Relaxed crystal structures

TaCr (Pm-3m), relaxed in r2SCAN:
{"group": "Pm-3m", "cell": {"a": 3.1}, "sites": [["Ta", "1a", 0, 0, 0], ["Cr", "1b", 0.5, 0.5, 0.5]]}
